Relaxed structures from a DFT study of SiCl2I2 adsorbed on Si-terminated TaSi2(10-12)

They can include metastable forms and reference structures, such as a clean host or a free molecule. Learned potentials proposed many of the starting structures, and made any amorphous part.

A slab (Cl2I2Si61Ta27), relaxed in rev-vdW-DF2 with the first 45 atoms held:
92
Lattice="14.3049 0 0 -4.6427 10.6756 0 0 0 27.5" pbc="T T F"
Si 10.787 1.638 6
Si 6.519 2.264 6.038
Si -0.298 5.197 6
Si 9.74 5.822 6.038
Si 2.923 8.755 6
Si -1.344 9.381 6.038
Si 13.721 0.529 6.488
Si 2.636 4.087 6.488
Si 5.857 7.646 6.488
Ta 8.317 0.564 6.88
Si 4.068 1.101 6.86
Ta 11.538 4.123 6.88
Si 7.289 4.66 6.86
Ta 0.454 7.681 6.88
Si 10.509 8.218 6.86
Ta 0.257 3.004 7.31
Ta 3.478 6.563 7.31
Ta 6.698 10.121 7.31
Ta 1.67 0.107 7.74
Ta 4.891 3.665 7.74
Ta 8.112 7.224 7.74
Si 9.069 3.049 7.759
Si -2.015 6.607 7.759
Si 1.205 10.166 7.759
Si 12.182 1.921 8.132
Si 1.098 5.48 8.132
Si 4.319 9.038 8.132
Si 6.761 2.045 8.581
Si 2.493 2.671 8.62
Si 9.981 5.604 8.581
Si 5.714 6.229 8.62
Si -1.103 9.162 8.581
Si 8.935 9.788 8.62
Si 9.695 0.936 9.069
Si -1.389 4.494 9.069
Si 1.831 8.053 9.069
Si 0.042 1.508 9.442
Si 3.263 5.067 9.442
Si 6.483 8.625 9.442
Ta 4.291 0.971 9.461
Ta 7.512 4.53 9.461
Ta 10.733 8.088 9.461
Ta 10.536 3.411 9.891
Ta -0.548 6.97 9.891
Ta 2.672 10.528 9.891
Ta 11.95 0.518 10.303
Si 5.042 3.442 10.305
Ta 0.863 4.077 10.302
Si 8.269 7.004 10.307
Ta 4.086 7.633 10.302
Si -2.815 10.569 10.307
Si 8.178 2.323 10.695
Si 11.402 5.883 10.727
Si 0.316 9.444 10.692
Si 12.773 3.091 11.171
Si 5.925 6.025 11.249
Si 1.695 6.639 11.167
Si 4.917 10.198 11.174
Si 2.706 2.465 11.256
Si 9.146 9.584 11.254
Si 5.647 1.363 11.716
Si 8.892 4.925 11.72
Si -2.204 8.498 11.682
Ta 0.294 1.41 12.016
Ta 3.513 4.972 12.025
Ta 6.734 8.529 12.023
Si 10.419 1.919 12.215
Si -0.676 5.485 12.229
Si 2.542 9.037 12.205
Ta 3.326 0.238 12.383
Ta 6.537 3.798 12.368
Ta 9.767 7.367 12.38
Ta 7.91 0.896 12.835
Ta 0.051 8.036 12.833
Si 1.141 3.829 12.937
Ta 11.153 4.476 12.93
Si 4.359 7.376 12.945
Si 12.223 0.241 12.95
Si 4.15 2.668 13.243
Si 7.375 6.235 13.229
Si -3.702 9.788 13.236
Si 12.812 2.611 13.546
Si 8.796 3.258 13.554
Si 1.697 6.227 13.571
Si -2.22 6.952 13.589
Si 4.884 9.74 13.576
Si 0.999 10.427 13.617
I 10.574 4.533 15.893
Cl -0.047 4.536 16.508
Si -1.761 5.316 17.34
I -1.596 7.752 17.476
Cl 12.303 4.509 19.215

A slab (Cl2I2Si61Ta27), relaxed in rev-vdW-DF2 with the first 45 atoms held:
92
Lattice="14.3049 0 0 -4.6427 10.6756 0 0 0 27.5" pbc="T T F"
Si 10.787 1.638 6
Si 6.519 2.264 6.038
Si -0.298 5.197 6
Si 9.74 5.822 6.038
Si 2.923 8.755 6
Si -1.344 9.381 6.038
Si 13.721 0.529 6.488
Si 2.636 4.087 6.488
Si 5.857 7.646 6.488
Ta 8.317 0.564 6.88
Si 4.068 1.101 6.86
Ta 11.538 4.123 6.88
Si 7.289 4.66 6.86
Ta 0.454 7.681 6.88
Si 10.509 8.218 6.86
Ta 0.257 3.004 7.31
Ta 3.478 6.563 7.31
Ta 6.698 10.121 7.31
Ta 1.67 0.107 7.74
Ta 4.891 3.665 7.74
Ta 8.112 7.224 7.74
Si 9.069 3.049 7.759
Si -2.015 6.607 7.759
Si 1.205 10.166 7.759
Si 12.182 1.921 8.132
Si 1.098 5.48 8.132
Si 4.319 9.038 8.132
Si 6.761 2.045 8.581
Si 2.493 2.671 8.62
Si 9.981 5.604 8.581
Si 5.714 6.229 8.62
Si -1.103 9.162 8.581
Si 8.935 9.788 8.62
Si 9.695 0.936 9.069
Si -1.389 4.494 9.069
Si 1.831 8.053 9.069
Si 0.042 1.508 9.442
Si 3.263 5.067 9.442
Si 6.483 8.625 9.442
Ta 4.291 0.971 9.461
Ta 7.512 4.53 9.461
Ta 10.733 8.088 9.461
Ta 10.536 3.411 9.891
Ta -0.548 6.97 9.891
Ta 2.672 10.528 9.891
Ta 11.948 0.519 10.307
Si 5.048 3.443 10.311
Ta 0.865 4.074 10.303
Si 8.268 7.014 10.305
Ta 4.086 7.636 10.306
Si -2.818 10.56 10.308
Si 8.18 2.318 10.733
Si 11.401 5.887 10.692
Si 0.315 9.444 10.694
Si 12.778 3.082 11.173
Si 5.929 6.024 11.248
Si 1.696 6.639 11.173
Si 4.911 10.212 11.164
Si 2.708 2.465 11.253
Si 9.15 9.585 11.256
Si 5.675 1.364 11.718
Si 8.885 4.947 11.669
Si -2.216 8.483 11.717
Ta 0.293 1.414 12.025
Ta 3.515 4.969 12.023
Ta 6.74 8.528 12.012
Si 10.402 1.934 12.244
Si -0.677 5.482 12.205
Si 2.547 9.03 12.203
Ta 3.327 0.236 12.374
Ta 6.543 3.809 12.393
Ta 9.767 7.359 12.382
Ta 11.142 4.484 12.838
Ta 0.049 8.02 12.831
Si 12.217 0.268 12.949
Ta 7.937 0.904 12.932
Si 1.14 3.81 12.945
Si 4.36 7.351 12.951
Si 4.165 2.669 13.234
Si 7.372 6.24 13.236
Si -3.717 9.788 13.244
Si 4.94 9.703 13.531
Si 12.768 2.653 13.577
Si 8.864 3.437 13.583
Si 1.652 6.174 13.573
Si -2.219 6.872 13.618
Si 0.965 10.397 13.566
I 8.033 1.485 15.942
Cl 2.381 8.606 16.486
I 6.008 9.156 16.771
Si 3.733 9.982 17.172
Cl 3.442 10.329 19.171

A slab (Cl2I2Si61Ta27), relaxed in rev-vdW-DF2 with the first 45 atoms held:
92
Lattice="14.3049 0 0 -4.6427 10.6756 0 0 0 27.5" pbc="T T F"
Si 10.787 1.638 6
Si 6.519 2.264 6.038
Si -0.298 5.197 6
Si 9.74 5.822 6.038
Si 2.923 8.755 6
Si -1.344 9.381 6.038
Si 13.721 0.529 6.488
Si 2.636 4.087 6.488
Si 5.857 7.646 6.488
Ta 8.317 0.564 6.88
Si 4.068 1.101 6.86
Ta 11.538 4.123 6.88
Si 7.289 4.66 6.86
Ta 0.454 7.681 6.88
Si 10.509 8.218 6.86
Ta 0.257 3.004 7.31
Ta 3.478 6.563 7.31
Ta 6.698 10.121 7.31
Ta 1.67 0.107 7.74
Ta 4.891 3.665 7.74
Ta 8.112 7.224 7.74
Si 9.069 3.049 7.759
Si -2.015 6.607 7.759
Si 1.205 10.166 7.759
Si 12.182 1.921 8.132
Si 1.098 5.48 8.132
Si 4.319 9.038 8.132
Si 6.761 2.045 8.581
Si 2.493 2.671 8.62
Si 9.981 5.604 8.581
Si 5.714 6.229 8.62
Si -1.103 9.162 8.581
Si 8.935 9.788 8.62
Si 9.695 0.936 9.069
Si -1.389 4.494 9.069
Si 1.831 8.053 9.069
Si 0.042 1.508 9.442
Si 3.263 5.067 9.442
Si 6.483 8.625 9.442
Ta 4.291 0.971 9.461
Ta 7.512 4.53 9.461
Ta 10.733 8.088 9.461
Ta 10.536 3.411 9.891
Ta -0.548 6.97 9.891
Ta 2.672 10.528 9.891
Ta 11.95 0.515 10.3
Si 5.046 3.44 10.314
Ta 0.865 4.073 10.303
Si 8.271 6.999 10.313
Ta 4.083 7.631 10.298
Si -2.818 10.559 10.313
Si 8.179 2.326 10.698
Si 11.399 5.885 10.698
Si 0.316 9.443 10.698
Si 12.777 3.083 11.176
Si 5.917 6.012 11.241
Si 1.693 6.643 11.175
Si 4.913 10.199 11.174
Si 2.702 2.459 11.262
Si 9.143 9.576 11.259
Si 5.65 1.36 11.715
Si 8.865 4.921 11.724
Si -2.216 8.478 11.715
Ta 0.287 1.409 12.024
Ta 3.508 4.969 12.023
Ta 6.726 8.525 12.018
Si 10.401 1.926 12.208
Si -0.679 5.482 12.207
Si 2.541 9.041 12.208
Ta 3.325 0.23 12.389
Ta 6.545 3.789 12.39
Ta 9.764 7.348 12.39
Ta 7.915 0.912 12.841
Ta 11.135 4.471 12.84
Ta 0.05 8.032 12.84
Si 12.205 0.258 12.94
Si 1.126 3.821 12.945
Si 4.354 7.382 12.935
Si 4.159 2.669 13.242
Si 7.331 6.235 13.232
Si -3.71 9.787 13.241
Si 12.751 2.628 13.578
Si 8.869 3.309 13.625
Si 1.679 6.201 13.576
Si -2.211 6.866 13.614
Si 4.907 9.758 13.579
Si 1.005 10.43 13.62
I 9.312 6.605 16.503
Cl 7.936 10.012 16.51
I 5.369 7.392 16.679
Si 7.606 8.155 17.323
Cl 7.712 8.318 19.361

A slab (Cl2I2Si61Ta27), relaxed in rev-vdW-DF2 with the first 45 atoms held:
92
Lattice="14.3049 0 0 -4.6427 10.6756 0 0 0 27.5" pbc="T T F"
Si 10.787 1.638 6
Si 6.519 2.264 6.038
Si -0.298 5.197 6
Si 9.74 5.822 6.038
Si 2.923 8.755 6
Si -1.344 9.381 6.038
Si 13.721 0.529 6.488
Si 2.636 4.087 6.488
Si 5.857 7.646 6.488
Ta 8.317 0.564 6.88
Si 4.068 1.101 6.86
Ta 11.538 4.123 6.88
Si 7.289 4.66 6.86
Ta 0.454 7.681 6.88
Si 10.509 8.218 6.86
Ta 0.257 3.004 7.31
Ta 3.478 6.563 7.31
Ta 6.698 10.121 7.31
Ta 1.67 0.107 7.74
Ta 4.891 3.665 7.74
Ta 8.112 7.224 7.74
Si 9.069 3.049 7.759
Si -2.015 6.607 7.759
Si 1.205 10.166 7.759
Si 12.182 1.921 8.132
Si 1.098 5.48 8.132
Si 4.319 9.038 8.132
Si 6.761 2.045 8.581
Si 2.493 2.671 8.62
Si 9.981 5.604 8.581
Si 5.714 6.229 8.62
Si -1.103 9.162 8.581
Si 8.935 9.788 8.62
Si 9.695 0.936 9.069
Si -1.389 4.494 9.069
Si 1.831 8.053 9.069
Si 0.042 1.508 9.442
Si 3.263 5.067 9.442
Si 6.483 8.625 9.442
Ta 4.291 0.971 9.461
Ta 7.512 4.53 9.461
Ta 10.733 8.088 9.461
Ta 10.536 3.411 9.891
Ta -0.548 6.97 9.891
Ta 2.672 10.528 9.891
Ta 11.951 0.521 10.308
Si 5.041 3.442 10.303
Ta 0.863 4.078 10.303
Si 8.269 7.006 10.308
Ta 4.086 7.634 10.303
Si -2.813 10.566 10.306
Si 8.178 2.322 10.695
Si 11.404 5.884 10.73
Si 0.315 9.445 10.692
Si 12.775 3.088 11.15
Si 5.925 6.027 11.249
Si 1.695 6.639 11.165
Si 4.917 10.198 11.175
Si 2.706 2.466 11.255
Si 9.147 9.582 11.254
Si 5.645 1.365 11.718
Si 8.897 4.927 11.708
Si -2.206 8.494 11.689
Ta 0.297 1.408 12.012
Ta 3.513 4.971 12.026
Ta 6.735 8.528 12.025
Si 10.416 1.914 12.218
Si -0.678 5.491 12.229
Si 2.542 9.037 12.206
Ta 3.325 0.238 12.382
Ta 6.535 3.8 12.364
Ta 9.768 7.364 12.384
Ta 7.908 0.894 12.835
Ta 0.05 8.037 12.833
Si 1.134 3.833 12.94
Ta 11.159 4.47 12.932
Si 4.361 7.374 12.946
Si 12.225 0.245 12.955
Si 4.145 2.668 13.243
Si 7.382 6.233 13.227
Si -3.707 9.791 13.238
Si 12.844 2.626 13.522
Si 8.789 3.263 13.534
Si 1.701 6.231 13.569
Si -2.219 6.95 13.604
Si 4.881 9.738 13.578
Si 0.998 10.427 13.618
I 10.641 4.39 15.886
I -0.234 2.361 16.693
Cl -0.363 6.04 16.805
Si -1.503 4.399 17.261
Cl 12.325 4.407 19.259

A slab (Cl2I2Si61Ta27), relaxed in rev-vdW-DF2 with the first 45 atoms held:
92
Lattice="14.3049 0 0 -4.6427 10.6756 0 0 0 27.5" pbc="T T F"
Si 10.787 1.638 6
Si 6.519 2.264 6.038
Si -0.298 5.197 6
Si 9.74 5.822 6.038
Si 2.923 8.755 6
Si -1.344 9.381 6.038
Si 13.721 0.529 6.488
Si 2.636 4.087 6.488
Si 5.857 7.646 6.488
Ta 8.317 0.564 6.88
Si 4.068 1.101 6.86
Ta 11.538 4.123 6.88
Si 7.289 4.66 6.86
Ta 0.454 7.681 6.88
Si 10.509 8.218 6.86
Ta 0.257 3.004 7.31
Ta 3.478 6.563 7.31
Ta 6.698 10.121 7.31
Ta 1.67 0.107 7.74
Ta 4.891 3.665 7.74
Ta 8.112 7.224 7.74
Si 9.069 3.049 7.759
Si -2.015 6.607 7.759
Si 1.205 10.166 7.759
Si 12.182 1.921 8.132
Si 1.098 5.48 8.132
Si 4.319 9.038 8.132
Si 6.761 2.045 8.581
Si 2.493 2.671 8.62
Si 9.981 5.604 8.581
Si 5.714 6.229 8.62
Si -1.103 9.162 8.581
Si 8.935 9.788 8.62
Si 9.695 0.936 9.069
Si -1.389 4.494 9.069
Si 1.831 8.053 9.069
Si 0.042 1.508 9.442
Si 3.263 5.067 9.442
Si 6.483 8.625 9.442
Ta 4.291 0.971 9.461
Ta 7.512 4.53 9.461
Ta 10.733 8.088 9.461
Ta 10.536 3.411 9.891
Ta -0.548 6.97 9.891
Ta 2.672 10.528 9.891
Ta 11.949 0.514 10.303
Si 5.05 3.441 10.313
Ta 0.862 4.073 10.297
Si 8.267 7.001 10.313
Ta 4.086 7.632 10.3
Si -2.817 10.557 10.314
Si 8.178 2.327 10.698
Si 11.4 5.884 10.698
Si 0.315 9.443 10.698
Si 2.696 2.453 11.241
Si 12.778 3.084 11.175
Si 1.692 6.641 11.174
Si 4.914 10.201 11.176
Si 5.922 6.017 11.259
Si 9.143 9.576 11.262
Si 5.645 1.363 11.724
Si 8.868 4.92 11.715
Si -2.214 8.477 11.715
Ta 0.287 1.411 12.023
Ta 3.505 4.966 12.019
Ta 6.728 8.526 12.024
Si 10.405 1.924 12.208
Si -0.68 5.483 12.208
Si 2.537 9.043 12.208
Ta 3.324 0.23 12.39
Ta 6.544 3.79 12.39
Ta 9.766 7.347 12.389
Ta 7.914 0.912 12.84
Ta 11.134 4.473 12.84
Ta 0.052 8.029 12.841
Si 12.21 0.263 12.945
Si 1.133 3.823 12.934
Si 4.342 7.375 12.94
Si 4.111 2.677 13.232
Si 7.374 6.228 13.242
Si -3.705 9.786 13.242
Si 12.764 2.643 13.576
Si 8.872 3.307 13.615
Si 1.686 6.2 13.579
Si -2.216 6.872 13.62
Si 4.887 9.745 13.578
Si 1.005 10.426 13.624
I 6.079 3.026 16.509
Cl 4.614 6.395 16.514
I 2.115 3.708 16.668
Si 4.328 4.528 17.323
Cl 4.421 4.691 19.362
